Relaxed point defects in Sr3P2H4 (Pna21)

Each is one defect in a periodic cell, named by the atoms that it adds and removes. Nearby atoms may have rearranged, and its site needn't be the most stable one. Unless it was free, the lattice is the bulk crystal's, which may come from another functional.

P in place of one Sr atom (H64P33Sr47, charge -2, atomic moments summing to 0.5 μB), loosely relaxed in r2SCAN+rVV10:
144
Lattice="7.0953 -8.8667 0 7.0953 8.8667 0 0 0 22.1894" pbc="T T T"
Sr 7.215 -4.428 0.014
Sr 10.764 -2.196 0.023
Sr 3.631 -2.124 -0.002
Sr 10.761 2.264 0.023
Sr 7.204 4.361 0.03
P 6.114 -6.777 2.039
H 7.448 -6.238 1.993
H 3.904 -4.813 2.006
P 9.655 -4.306 2.043
P 6.108 -2.345 2.043
H 7.44 -1.798 2.002
H 3.896 -0.381 2.017
H 10.992 -0.395 1.996
P 9.653 0.133 2.037
P 6.118 2.079 2.039
H 7.462 2.595 2.036
H 3.888 4.013 1.965
P 9.658 4.574 2.04
P 6.111 6.508 2.044
H 7.437 7.065 1.986
P 2.552 0.131 2.059
Sr 7.237 -4.485 3.991
Sr 3.688 -2.163 3.989
Sr 10.785 -2.164 3.987
Sr 0.136 -0.053 3.984
Sr 7.237 -0.052 3.985
Sr 3.691 2.273 3.986
Sr 10.785 2.27 3.986
Sr 7.241 4.386 3.996
H 8.373 -6.663 4.839
H 4.826 -4.416 4.838
H 8.375 -2.236 4.836
H 4.826 0.02 4.838
H 11.917 0.02 4.836
H 8.374 2.203 4.837
H 4.83 4.454 4.84
H 8.372 6.631 4.842
H 7.281 -4.447 6.489
H 3.734 -2.198 6.492
H 10.83 -2.198 6.489
H 0.186 -0.013 6.485
H 7.28 -0.013 6.489
H 3.736 2.237 6.489
H 10.828 2.234 6.487
H 7.284 4.422 6.493
Sr 8.393 -6.663 7.338
Sr 4.847 -4.417 7.34
Sr 8.392 -2.233 7.335
Sr 4.845 0.022 7.34
Sr 11.946 0.02 7.338
Sr 8.391 2.204 7.336
Sr 4.849 4.457 7.343
Sr 8.392 6.638 7.341
P 5.903 -6.625 9.211
P 9.452 -4.455 9.207
P 5.902 -2.192 9.205
P 2.349 -0.018 9.207
P 9.448 -0.022 9.197
P 5.904 2.252 9.212
P 9.45 4.408 9.207
P 5.905 6.685 9.214
H 7.257 -6.606 9.693
H 3.707 -4.484 9.694
H 7.255 -2.172 9.691
H 3.702 -0.038 9.693
H 10.804 -0.042 9.677
H 7.258 2.274 9.696
H 3.709 4.395 9.693
H 7.259 6.718 9.698
Sr 3.404 -2.263 11.147
Sr 6.958 0.055 11.149
Sr 6.972 -4.38 11.164
Sr 10.51 -2.254 11.154
Sr 14.062 0.068 11.188
Sr 10.505 2.147 11.156
Sr 3.414 2.158 11.16
Sr 6.979 4.505 11.172
P 4.517 4.347 13.05
H 10.249 4.748 13.038
P 8.073 -6.492 13.117
P 4.512 -4.6 13.059
H 10.254 -4.047 13.117
H 6.758 -2.617 13.119
P 8.093 -2.08 13.069
P 4.516 -0.144 13.052
P 11.619 -0.133 13.103
H 10.281 0.401 13.141
H 6.753 1.801 13.092
P 8.081 2.359 13.09
P 8.082 6.807 13.113
H 6.763 -7.083 13.178
H 3.205 0.441 13.153
H 6.78 6.195 13.171
Sr 3.465 -2.439 15.1
Sr 6.932 0.019 15.074
Sr 3.438 2.363 15.141
Sr 6.835 -4.365 15.18
Sr 10.541 -2.252 15.171
Sr 13.998 0.008 15.226
Sr 10.555 2.155 15.176
Sr 6.831 4.376 15.189
H 2.595 -0.049 15.415
H 5.925 -2.105 15.848
H 5.904 -6.555 15.896
H 9.179 -4.366 15.869
H 9.334 -0.015 15.87
H 5.899 2.111 15.855
H 9.184 4.356 15.868
H 5.896 6.56 15.9
P 2.51 -0.042 16.863
H 4.382 -3.896 16.962
H 4.351 3.865 16.966
H 12.205 0.015 17.075
H 10.384 -2.25 17.644
H 7.012 0.008 17.573
H 10.373 2.24 17.643
H 6.992 -4.373 17.676
H 6.985 4.379 17.68
Sr 5.709 -6.552 18.344
Sr 9.367 -4.432 18.348
Sr 5.726 -2.157 18.309
Sr 9.481 -0.008 18.341
Sr 5.737 2.178 18.322
Sr 9.369 4.426 18.339
Sr 5.722 6.586 18.348
P 8.217 -6.668 20.304
P 8.301 -2.238 20.301
H 3.359 -0.019 20.272
P 8.3 2.207 20.301
P 8.219 6.626 20.319
P 4.702 -4.364 20.372
P 4.787 0.02 20.38
P 11.838 0.023 20.397
P 4.704 4.41 20.374
H 6.916 -2.232 20.692
H 6.917 2.19 20.702
H 6.867 -6.539 20.798
H 10.429 -4.433 20.813
H 10.462 0.024 20.823
H 10.427 4.485 20.812
H 6.871 6.492 20.818
Sr 0.122 -0.023 22.169
Sr 7.21 -0.032 22.159
Sr 3.635 2.185 22.174

P in place of one H atom (H63P33Sr48, charge +2), loosely relaxed in r2SCAN+rVV10:
144
Lattice="7.0953 -8.8667 0 7.0953 8.8667 0 0 0 22.1894" pbc="T T T"
Sr 3.679 -2.189 0.009
Sr 10.762 2.22 0.001
P 4.989 4.449 1.607
H 7.361 5.963 1.827
H 3.883 -4.746 1.939
H 7.396 2.929 1.905
P 6.158 -6.767 2.005
H 7.552 -6.408 1.974
P 10 -4.404 2.038
P 6.186 -2.238 2.005
H 7.583 -1.898 1.984
H 3.897 -0.37 1.982
P 9.666 -0.031 1.997
P 2.548 0.134 2.001
H 11.08 0.152 1.979
P 9.595 4.524 1.985
P 6.062 2.423 2.132
P 6.037 6.381 2.159
Sr 7.225 -4.447 4.01
Sr 3.711 -2.176 3.977
Sr 10.793 2.227 3.982
Sr 10.768 -2.201 4.091
Sr 0.207 0.025 4.062
Sr 7.294 -0.038 4.057
Sr 3.697 2.232 4.08
Sr 7.365 4.412 4.199
H 8.392 -6.618 4.803
H 4.827 -4.424 4.762
H 8.382 -2.244 4.808
H 4.875 0.038 4.784
H 11.96 -0.018 4.775
H 8.386 2.188 4.83
H 8.386 6.667 4.824
H 4.9 4.452 4.866
H 7.272 -4.433 6.448
H 3.746 -2.189 6.435
H 10.839 2.22 6.432
H 10.818 -2.201 6.5
H 0.213 0.026 6.488
H 7.303 -0.03 6.479
H 3.73 2.226 6.501
H 7.329 4.429 6.574
Sr 4.84 -4.417 7.331
Sr 11.949 0.021 7.346
Sr 8.396 -6.639 7.368
Sr 8.394 -2.238 7.371
Sr 4.854 0.013 7.352
Sr 8.417 2.192 7.381
Sr 4.853 4.45 7.388
Sr 8.417 6.663 7.38
P 5.896 -6.62 9.2
P 9.448 -4.448 9.222
P 5.896 -2.197 9.202
P 2.362 -0.005 9.211
P 9.458 -0.024 9.211
P 5.909 2.231 9.209
P 9.464 4.419 9.202
P 5.906 6.686 9.208
H 7.25 -6.612 9.686
H 3.719 -4.46 9.699
H 7.25 -2.183 9.689
H 3.717 -0.017 9.696
H 10.814 -0.037 9.692
H 7.259 2.255 9.702
H 3.706 4.407 9.708
H 7.258 6.688 9.699
Sr 6.947 -4.389 11.122
Sr 3.408 -2.251 11.124
Sr 10.505 -2.252 11.128
Sr 6.955 0.039 11.123
Sr 14.05 0.051 11.122
Sr 3.41 2.181 11.128
Sr 10.505 2.18 11.123
Sr 6.959 4.479 11.122
H 6.685 -7.011 13.071
P 8.041 -6.525 13.085
P 4.493 -4.549 13.088
H 10.238 -4.072 13.07
H 6.685 -2.579 13.073
P 8.041 -2.098 13.086
P 4.497 -0.118 13.087
P 11.594 -0.114 13.087
H 3.139 0.36 13.07
H 10.237 0.37 13.072
H 6.689 1.856 13.073
P 8.045 2.34 13.084
P 4.501 4.317 13.086
H 10.232 4.802 13.074
H 6.686 6.291 13.073
P 8.042 6.773 13.085
Sr 6.924 -4.387 15.031
Sr 3.381 -2.256 15.031
Sr 10.479 -2.261 15.023
Sr 6.931 0.041 15.027
Sr 14.028 0.053 15.028
Sr 3.381 2.175 15.022
Sr 10.479 2.172 15.03
Sr 6.934 4.48 15.031
H 5.791 -6.632 15.897
H 9.336 -4.445 15.878
H 5.788 -2.204 15.896
H 2.25 -0.017 15.885
H 9.344 -0.008 15.884
H 5.799 2.23 15.877
H 9.352 4.419 15.894
H 5.8 6.669 15.881
H 10.437 -2.209 17.55
H 3.341 2.189 17.549
H 6.877 -4.421 17.569
H 3.35 -2.224 17.576
H 6.906 -0.01 17.565
H 14.002 0.032 17.567
H 10.448 2.197 17.577
H 6.921 4.444 17.58
Sr 9.322 -4.44 18.32
Sr 5.776 -2.218 18.349
Sr 2.251 0.012 18.334
Sr 9.345 -0.035 18.329
Sr 5.788 2.204 18.31
Sr 9.354 4.423 18.338
Sr 5.79 6.682 18.316
Sr 5.78 -6.632 18.353
P 4.731 4.442 20.118
P 8.27 -6.634 20.285
P 4.719 -4.426 20.318
P 8.261 -2.248 20.289
P 4.762 0.004 20.29
P 11.853 0.013 20.298
P 8.302 2.147 20.255
P 8.301 6.687 20.263
H 6.902 -6.652 20.73
H 10.514 -4.432 20.714
H 6.893 -2.243 20.73
H 3.389 -0.03 20.725
H 10.477 0.05 20.722
H 6.924 2.103 20.676
H 6.924 6.735 20.689
H 10.448 4.449 20.775
Sr 7.267 4.404 21.878
Sr 10.744 -2.192 22.049
Sr 7.257 -0.055 22.14
Sr 0.183 0.033 22.138
Sr 3.663 2.211 22.059
Sr 7.192 -4.449 22.176

P in place of one H atom (H63P33Sr48, charge -2), relaxed in r2SCAN+rVV10:
144
Lattice="7.0953 -8.8667 0 7.0953 8.8667 0 0 0 22.1894" pbc="T T T"
Sr 3.674 -2.193 0.02
Sr 10.772 -2.13 0.013
Sr 10.776 2.229 0.004
Sr 3.672 2.283 0.029
P 6.14 -6.789 2.008
H 7.472 -6.246 1.96
H 3.936 -4.827 1.981
P 9.685 -4.281 2.027
P 6.144 -2.352 2.026
H 7.473 -1.802 1.983
H 3.922 -0.387 1.978
H 11.03 -0.387 2.011
P 2.582 0.136 2.041
P 9.687 0.132 2.026
P 6.147 2.091 2.031
H 7.482 2.628 1.999
H 3.928 4.059 1.995
P 9.686 4.548 2.028
P 6.14 6.521 2.012
H 7.464 7.082 1.969
Sr 7.264 -4.5 3.958
Sr 3.714 -2.171 3.961
Sr 10.819 -2.171 3.968
Sr 0.166 -0.058 3.954
Sr 7.265 -0.059 3.964
Sr 3.719 2.265 3.969
Sr 10.817 2.263 3.961
Sr 7.264 4.381 3.962
H 8.407 -6.675 4.816
H 4.856 -4.43 4.809
H 8.408 -2.243 4.815
H 4.858 0.008 4.817
H 11.946 0.008 4.809
H 8.406 2.19 4.814
H 4.855 4.446 4.816
H 8.402 6.621 4.813
H 7.313 -4.472 6.46
H 3.767 -2.223 6.46
H 10.867 -2.218 6.464
H 0.211 -0.034 6.457
H 7.314 -0.037 6.465
H 3.773 2.214 6.466
H 10.864 2.206 6.457
H 7.308 4.402 6.46
Sr 8.427 -6.688 7.303
Sr 4.873 -4.451 7.296
Sr 8.434 -2.262 7.298
Sr 4.869 -0.009 7.303
Sr 11.974 -0.002 7.298
Sr 8.428 2.175 7.296
Sr 4.877 4.433 7.305
Sr 8.426 6.611 7.298
P 5.932 -6.659 9.183
P 9.488 -4.488 9.178
P 5.939 -2.242 9.153
P 2.372 -0.053 9.161
P 9.493 -0.053 9.173
P 5.943 2.224 9.167
P 9.477 4.371 9.16
P 5.933 6.666 9.179
H 7.292 -6.658 9.648
H 7.293 -2.267 9.636
H 7.293 6.7 9.648
H 3.732 -4.511 9.653
H 3.716 -0.084 9.675
H 10.844 -0.079 9.664
H 7.296 2.25 9.656
H 3.744 4.335 9.667
Sr 6.982 -0.018 11.006
Sr 7.004 -4.449 11.115
Sr 3.429 -2.315 11.111
Sr 10.557 -2.309 11.127
Sr 14.088 0.032 11.145
Sr 3.457 2.103 11.138
Sr 10.547 2.133 11.132
Sr 6.993 4.496 11.094
P 4.645 -0.197 12.89
H 6.801 1.908 12.919
P 4.577 -4.554 13
P 8.139 -2.231 13.013
P 4.587 4.229 13.035
H 6.796 -7.114 13.083
P 8.121 -6.545 13.103
H 10.321 -4.168 13.054
H 6.772 -2.683 13.071
P 11.616 -0.177 13.098
P 8.117 2.488 13.056
H 6.782 6.252 13.059
P 8.115 6.801 13.086
H 3.267 -3.984 13.181
H 3.391 0.451 13.175
H 10.336 0.479 13.175
Sr 7.297 0.09 14.661
Sr 6.893 -4.507 15.126
Sr 10.604 -2.474 15.119
Sr 14.051 0.045 15.091
Sr 10.568 2.402 15.144
Sr 6.921 4.609 15.129
Sr 3.533 -2.103 15.222
Sr 3.518 2.131 15.258
H 9.236 -4.453 15.844
H 9.262 4.465 15.84
H 5.861 -6.697 15.89
H 2.162 0.02 15.869
H 9.472 0.072 15.895
H 5.889 6.761 15.887
H 4.777 -3.993 16.51
H 4.722 4.195 16.578
P 5.423 0.049 16.733
H 7.086 -4.42 17.617
H 10.455 -2.148 17.582
H 13.997 0.028 17.606
H 10.478 2.208 17.611
H 7.094 4.466 17.61
H 3.158 -2.224 17.69
H 3.158 2.275 17.703
Sr 9.432 -4.399 18.331
Sr 9.436 4.443 18.333
Sr 5.838 -6.557 18.373
Sr 5.641 -2.33 18.414
Sr 2.419 0.018 18.368
Sr 9.351 0.017 18.362
Sr 5.639 2.4 18.439
Sr 5.818 6.6 18.357
P 8.296 -6.632 20.315
P 8.28 -2.198 20.281
P 11.836 0.032 20.258
P 8.278 2.202 20.281
P 8.29 6.628 20.311
P 4.727 -4.446 20.393
P 4.703 0.037 20.439
P 4.72 4.526 20.406
H 6.912 -2.188 20.727
H 10.477 0.043 20.733
H 6.916 2.178 20.744
H 6.939 -6.631 20.803
H 10.435 -4.349 20.81
H 10.443 4.424 20.801
H 6.931 6.619 20.795
H 3.406 0.044 21.068
Sr 0.163 -0.015 22.14
Sr 7.256 -4.437 22.173
Sr 7.225 -0.018 22.18
Sr 7.25 4.408 22.181

P in place of one H atom (H63P33Sr48, charge +1, atomic moments summing to 0.5 μB), loosely relaxed in r2SCAN+rVV10:
144
Lattice="7.0953 -8.8667 0 7.0953 8.8667 0 0 0 22.1894" pbc="T T T"
Sr 3.678 -2.177 0.011
Sr 10.758 2.223 0.003
P 4.949 4.468 1.791
H 7.346 2.782 1.943
H 7.319 6.032 1.945
P 6.156 -6.73 1.997
H 7.553 -6.388 1.976
H 3.898 -4.739 1.957
P 9.915 -4.403 2.036
P 6.179 -2.279 1.997
H 7.565 -1.896 1.98
H 3.943 -0.34 1.983
P 9.712 -0.04 1.995
P 2.58 0.123 1.998
H 11.116 0.23 1.982
P 6.081 2.101 2.045
P 9.609 4.528 1.982
P 6.061 6.69 2.053
Sr 7.253 -4.448 3.987
Sr 3.703 -2.183 3.96
Sr 7.294 -0.055 4.022
Sr 0.203 0.032 4.024
Sr 3.725 2.246 4.036
Sr 10.788 2.24 3.966
Sr 10.802 -2.224 4.054
Sr 7.273 4.403 4.084
H 8.406 -6.624 4.805
H 4.835 -4.425 4.774
H 8.401 -2.248 4.809
H 4.866 0.007 4.806
H 11.949 0.015 4.797
H 8.368 2.208 4.81
H 8.361 6.637 4.802
H 4.879 4.449 4.905
H 3.729 -2.198 6.444
H 10.822 2.227 6.442
H 7.28 -4.435 6.457
H 10.83 -2.197 6.505
H 0.211 0.011 6.48
H 7.306 -0.02 6.477
H 3.737 2.217 6.504
H 7.309 4.424 6.512
Sr 8.397 -6.648 7.331
Sr 4.844 -4.417 7.302
Sr 8.397 -2.234 7.335
Sr 4.857 0.009 7.326
Sr 11.952 0.021 7.32
Sr 8.399 2.202 7.339
Sr 8.399 6.648 7.333
Sr 4.853 4.447 7.37
P 5.895 -6.619 9.192
P 9.443 -4.452 9.213
P 5.896 -2.199 9.195
P 2.358 -0.015 9.198
P 9.455 -0.019 9.199
P 5.908 2.232 9.208
P 9.457 4.417 9.193
P 5.906 6.684 9.204
H 7.253 -6.61 9.666
H 3.718 -4.461 9.673
H 7.254 -2.186 9.671
H 3.715 -0.025 9.677
H 10.812 -0.032 9.675
H 7.262 2.249 9.691
H 3.701 4.404 9.698
H 7.262 6.691 9.684
Sr 6.948 -4.391 11.114
Sr 3.404 -2.254 11.113
Sr 10.502 -2.251 11.118
Sr 6.955 0.037 11.113
Sr 14.05 0.051 11.111
Sr 3.407 2.176 11.118
Sr 10.501 2.18 11.113
Sr 6.959 4.479 11.115
H 6.693 -7.025 13.075
P 8.042 -6.523 13.085
P 4.494 -4.555 13.087
H 10.244 -4.058 13.072
H 6.691 -2.589 13.075
P 8.043 -2.094 13.086
P 4.499 -0.124 13.086
P 11.595 -0.119 13.087
H 3.147 0.37 13.074
H 10.245 0.383 13.075
H 6.697 1.843 13.074
P 8.047 2.342 13.086
P 4.501 4.312 13.085
H 10.24 4.813 13.075
H 6.692 6.281 13.075
P 8.043 6.778 13.086
Sr 6.925 -4.388 15.041
Sr 3.382 -2.258 15.043
Sr 10.477 -2.26 15.036
Sr 6.933 0.042 15.04
Sr 14.028 0.052 15.042
Sr 3.381 2.173 15.034
Sr 10.479 2.174 15.043
Sr 6.934 4.481 15.041
H 5.793 -6.633 15.898
H 9.338 -4.446 15.88
H 5.792 -2.202 15.895
H 2.251 -0.019 15.89
H 9.346 -0.007 15.889
H 5.799 2.229 15.877
H 9.351 4.421 15.895
H 5.799 6.67 15.881
H 10.438 -2.209 17.545
H 3.343 2.19 17.544
H 6.879 -4.421 17.56
H 3.352 -2.227 17.567
H 6.906 -0.002 17.559
H 14 0.028 17.561
H 10.446 2.205 17.568
H 6.917 4.447 17.562
Sr 9.325 -4.44 18.344
Sr 5.794 2.21 18.339
Sr 5.793 6.679 18.345
Sr 5.783 -6.633 18.375
Sr 5.782 -2.215 18.372
Sr 2.248 0.004 18.366
Sr 9.343 -0.023 18.362
Sr 9.342 4.424 18.368
P 4.738 4.442 20.143
P 8.282 -6.64 20.284
P 4.723 -4.423 20.312
P 8.274 -2.243 20.284
P 4.758 0.008 20.282
P 11.846 0.017 20.291
P 8.293 2.177 20.271
P 8.293 6.663 20.275
H 6.917 -6.656 20.739
H 10.507 -4.433 20.708
H 6.909 -2.241 20.741
H 3.394 0.012 20.742
H 10.48 0.014 20.745
H 6.92 2.132 20.706
H 6.921 6.718 20.712
H 10.455 4.457 20.776
Sr 7.221 4.41 22.003
Sr 10.776 -2.226 22.092
Sr 3.699 2.246 22.111
Sr 7.209 -4.45 22.183
Sr 0.176 0.021 22.166
Sr 7.258 -0.045 22.165

P in place of one H atom (H63P33Sr48, charge -1, atomic moments summing to 0.5 μB), relaxed in r2SCAN+rVV10:
144
Lattice="7.0953 -8.8667 0 7.0953 8.8667 0 0 0 22.1894" pbc="T T T"
Sr 3.685 -2.163 0.003
Sr 10.782 -2.142 0.02
Sr 10.783 2.237 0.012
Sr 3.689 2.262 0.007
P 6.149 -6.789 2.004
H 7.482 -6.248 1.963
H 3.943 -4.829 1.977
P 9.694 -4.295 2.009
P 6.153 -2.345 2.005
H 7.49 -1.811 1.984
H 3.95 -0.387 1.987
H 11.04 -0.377 2.002
P 2.606 0.13 2.007
P 9.691 0.129 2.015
P 6.154 2.085 2.007
H 7.49 2.621 1.985
H 3.941 4.053 1.978
P 9.697 4.56 2.006
P 6.15 6.518 2.006
H 7.479 7.07 1.972
Sr 7.27 -4.495 3.954
Sr 3.725 -2.177 3.958
Sr 10.822 -2.176 3.963
Sr 0.176 -0.057 3.954
Sr 7.268 -0.056 3.961
Sr 3.725 2.264 3.959
Sr 10.82 2.263 3.959
Sr 7.272 4.382 3.957
H 8.413 -6.676 4.815
H 4.859 -4.426 4.811
H 8.408 -2.242 4.814
H 4.857 0.008 4.811
H 11.953 0.008 4.809
H 8.407 2.192 4.814
H 4.858 4.442 4.815
H 8.413 6.624 4.814
H 7.314 -4.468 6.468
H 3.77 -2.215 6.466
H 10.863 -2.218 6.47
H 0.222 -0.03 6.466
H 7.312 -0.032 6.469
H 3.773 2.211 6.469
H 10.861 2.211 6.465
H 7.31 4.404 6.47
Sr 8.432 -6.688 7.309
Sr 4.873 -4.444 7.304
Sr 8.431 -2.258 7.304
Sr 4.874 -0.005 7.303
Sr 11.974 0.001 7.3
Sr 8.428 2.184 7.304
Sr 4.876 4.434 7.308
Sr 8.43 6.618 7.306
P 5.934 -6.655 9.193
P 9.488 -4.487 9.196
P 5.93 -2.226 9.185
P 2.387 -0.051 9.208
P 9.487 -0.047 9.19
P 5.935 2.219 9.196
P 9.48 4.387 9.184
P 5.933 6.67 9.189
H 7.292 -2.256 9.649
H 7.296 -6.656 9.658
H 3.738 -4.496 9.667
H 3.749 -0.079 9.672
H 10.842 -0.071 9.67
H 7.295 2.251 9.667
H 3.748 4.352 9.675
H 7.294 6.702 9.656
Sr 6.989 -0.01 11.024
Sr 6.995 -4.441 11.114
Sr 3.434 -2.302 11.147
Sr 10.55 -2.298 11.128
Sr 14.073 0.032 11.146
Sr 3.444 2.125 11.146
Sr 10.544 2.144 11.129
Sr 6.988 4.496 11.093
P 4.564 -4.549 13.011
H 10.309 -4.16 13.05
P 8.123 -2.214 13.046
H 6.789 1.909 12.959
P 4.574 4.234 13.04
H 6.755 6.268 13.045
H 6.785 -7.108 13.086
P 8.108 -6.539 13.101
H 6.759 -2.677 13.09
P 4.66 -0.21 13.096
P 11.586 -0.168 13.121
P 8.108 2.486 13.079
P 8.093 6.801 13.096
H 3.236 -4.015 13.168
H 3.408 0.486 13.238
H 10.306 0.489 13.169
Sr 7.375 0.109 14.7
Sr 6.881 -4.511 15.116
Sr 10.609 -2.484 15.126
Sr 14.017 0.046 15.088
Sr 6.906 4.624 15.113
Sr 3.42 -2.2 15.229
Sr 3.413 2.196 15.244
Sr 10.589 2.398 15.154
H 9.245 4.445 15.848
H 5.868 -6.689 15.899
H 9.221 -4.45 15.851
H 2.113 0.017 15.869
H 5.88 6.756 15.895
H 9.453 0.089 15.961
H 4.763 -4.007 16.514
P 5.272 0.025 16.63
H 4.719 4.153 16.56
H 7.08 -4.41 17.607
H 10.468 -2.157 17.584
H 13.983 0.025 17.603
H 10.496 2.203 17.618
H 7.087 4.452 17.594
H 3.145 -2.243 17.694
H 3.154 2.271 17.699
Sr 9.431 -4.399 18.338
Sr 2.347 0.008 18.334
Sr 9.432 4.424 18.345
Sr 5.843 -6.561 18.38
Sr 5.644 -2.39 18.39
Sr 9.453 0.011 18.418
Sr 5.641 2.449 18.395
Sr 5.826 6.605 18.364
P 8.272 2.194 20.248
P 8.307 -6.641 20.3
P 8.278 -2.202 20.252
P 4.794 0.038 20.314
P 11.87 0.03 20.283
P 8.298 6.627 20.296
P 4.734 -4.444 20.39
P 4.732 4.518 20.393
H 6.916 -2.188 20.715
H 3.412 0.043 20.724
H 6.913 2.162 20.719
H 6.959 -6.659 20.808
H 10.446 -4.353 20.789
H 10.516 0.04 20.775
H 10.45 4.428 20.792
H 6.949 6.631 20.803
Sr 7.261 -4.446 22.176
Sr 0.174 -0.022 22.158
Sr 7.247 -0.026 22.18
Sr 7.257 4.401 22.18

H in place of one Sr atom (H65P32Sr47, charge -1), loosely relaxed in r2SCAN+rVV10:
144
Lattice="7.0953 -8.8667 0 7.0953 8.8667 0 0 0 22.1894" pbc="T T T"
Sr 10.799 -2.199 0.015
Sr 0.168 -0.05 0.008
Sr 3.73 2.24 0.02
Sr 10.816 2.266 0.027
Sr 7.25 4.364 0.016
Sr 7.323 -4.568 0.075
H 4.086 4.43 1.564
P 9.79 -4.374 1.922
H 3.938 -0.476 1.94
P 2.616 0.084 1.926
P 9.646 0.123 1.944
P 6.182 2.021 1.95
H 7.558 2.446 1.949
P 9.723 4.594 1.904
P 6.121 -6.805 1.961
H 3.931 -4.889 1.982
H 10.976 -0.426 1.994
P 6.167 6.498 1.968
H 7.489 7.071 1.968
P 6.09 -2.32 2.052
H 7.43 -1.799 2.076
H 7.141 -5.905 2.429
H 6.468 -3.598 2.512
Sr 3.674 2.278 3.936
Sr 10.778 -2.236 3.962
Sr 3.584 -2.143 4.031
Sr 0.138 -0.042 3.969
Sr 10.802 2.251 3.97
Sr 7.347 4.393 3.974
Sr 7.297 0.043 4.057
H 4.853 0.016 4.774
H 11.902 -0.035 4.775
H 8.389 2.19 4.8
H 4.916 4.437 4.778
H 8.323 6.664 4.8
H 8.645 -1.723 4.935
H 1.618 1.579 4.957
H 3.625 -4.39 5.108
H 10.881 -2.29 6.489
H 3.754 -2.067 6.512
H 0.091 -0.079 6.505
H 7.221 0.079 6.536
H 10.892 2.114 6.49
H 3.798 2.303 6.48
H 7.3 4.42 6.478
H 7.232 -4.45 6.559
Sr 8.377 -6.655 7.237
Sr 4.821 -4.419 7.262
Sr 8.379 -2.255 7.255
Sr 11.923 -0.043 7.286
Sr 4.83 0.072 7.289
Sr 8.445 2.227 7.289
Sr 4.876 4.437 7.285
Sr 8.418 6.631 7.288
P 5.881 -6.652 9.194
P 9.459 -4.464 9.187
P 5.881 -2.178 9.193
P 2.339 -0.007 9.2
P 9.438 -0.037 9.196
P 5.925 2.253 9.218
P 9.46 4.414 9.222
P 5.919 6.65 9.217
H 7.252 -6.621 9.633
H 7.25 -2.191 9.637
H 3.707 -0.031 9.649
H 3.734 -4.46 9.663
H 10.803 -0.041 9.654
H 7.288 2.232 9.676
H 3.725 4.401 9.657
H 7.281 6.681 9.679
Sr 6.951 -4.404 11.063
Sr 10.505 -2.267 11.082
Sr 3.412 -2.247 11.091
Sr 6.955 0.027 11.085
Sr 14.049 0.039 11.087
Sr 3.412 2.183 11.082
Sr 10.51 2.166 11.091
Sr 6.968 4.466 11.106
H 6.719 -7.047 13.073
P 8.06 -6.523 13.085
P 4.515 -4.571 13.087
H 10.268 -4.05 13.076
H 6.723 -2.629 13.066
P 8.062 -2.098 13.085
P 4.513 -0.133 13.092
P 11.606 -0.142 13.091
H 3.171 0.388 13.069
H 10.265 0.382 13.076
H 6.722 1.819 13.073
P 8.066 2.334 13.098
P 4.514 4.295 13.095
H 10.269 4.818 13.066
H 6.718 6.261 13.078
P 8.062 6.777 13.096
Sr 6.951 -4.395 15.039
Sr 3.404 -2.275 15.044
Sr 10.495 -2.279 15.043
Sr 6.952 0.037 15.041
Sr 14.043 0.042 15.044
Sr 3.401 2.158 15.043
Sr 10.5 2.159 15.047
Sr 6.952 4.472 15.048
H 5.818 -6.644 15.894
H 9.366 -4.464 15.894
H 5.818 -2.212 15.89
H 2.267 -0.026 15.891
H 9.368 -0.029 15.893
H 5.817 2.221 15.888
H 9.371 4.407 15.891
H 5.812 6.656 15.892
H 6.931 -4.433 17.544
H 3.379 -2.243 17.549
H 10.46 -2.243 17.549
H 6.932 -0.004 17.547
H 14.018 0.002 17.549
H 3.38 2.18 17.549
H 6.935 4.432 17.548
H 10.476 2.187 17.552
Sr 5.82 -6.648 18.389
Sr 9.369 -4.469 18.388
Sr 5.822 -2.224 18.381
Sr 2.27 -0.03 18.378
Sr 9.368 -0.037 18.381
Sr 5.816 2.219 18.373
Sr 9.38 4.409 18.381
Sr 5.807 6.652 18.381
P 8.294 6.609 20.248
P 8.324 -6.693 20.262
P 4.797 -4.42 20.279
P 8.304 -2.275 20.28
P 4.782 -0.002 20.26
P 11.854 0.012 20.275
P 8.324 2.187 20.251
P 4.774 4.437 20.255
H 6.968 -6.701 20.741
H 3.427 0.06 20.738
H 6.963 2.202 20.716
H 10.531 4.425 20.745
H 6.945 6.59 20.742
H 10.52 -4.432 20.752
H 6.949 -2.33 20.762
H 10.499 0.031 20.756
Sr 3.655 -2.187 22.126
Sr 7.32 -0.023 22.118
